Relaxed structures: MgHgO2

In MgHgO2, every Mg atom was replaced by Zn or Cd. Each began in the structure of MgHgO2, and the atoms and the lattice relaxed within its symmetry.

MgHgO2 (R-3m), relaxed in LDA (GPAW):
{"group": "R-3m", "cell": {"a": 3.147, "c": 17.845}, "sites": [["Hg", "3b", 0, 0, 0.5], ["Mg", "3a", 0, 0, 0], ["O", "6c", 0, 0, 0.3905]]}

CdHgO2 (R-3m), relaxed in PBEsol (our DFT code) (doubtful):
{"group": "R-3m", "cell": {"a": 3.481, "c": 18.574}, "sites": [["Cd", "3a", 0, 0, 0], ["Hg", "3b", 0, 0, 0.5], ["O", "6c", 0, 0, 0.394]]}

CdHgO2 (R-3m), relaxed in LDA (GPAW):
{"group": "R-3m", "cell": {"a": 3.412, "c": 18.468}, "sites": [["Cd", "3a", 0, 0, 0], ["Hg", "3b", 0, 0, 0.5], ["O", "6c", 0, 0, 0.3942]]}

CdHgO2 (R-3m), relaxed in r2SCAN (our DFT code):
{"group": "R-3m", "cell": {"a": 3.49, "c": 18.682}, "sites": [["Cd", "3a", 0, 0, 0], ["Hg", "3b", 0, 0, 0.5], ["O", "6c", 0, 0, 0.3943]]}

CdHgO2 (R-3m), relaxed in HSE06 (our DFT code):
{"group": "R-3m", "cell": {"a": 3.521, "c": 18.585}, "sites": [["Cd", "3a", 0, 0, 0], ["Hg", "3b", 0, 0, 0.5], ["O", "6c", 0, 0, 0.3945]]}
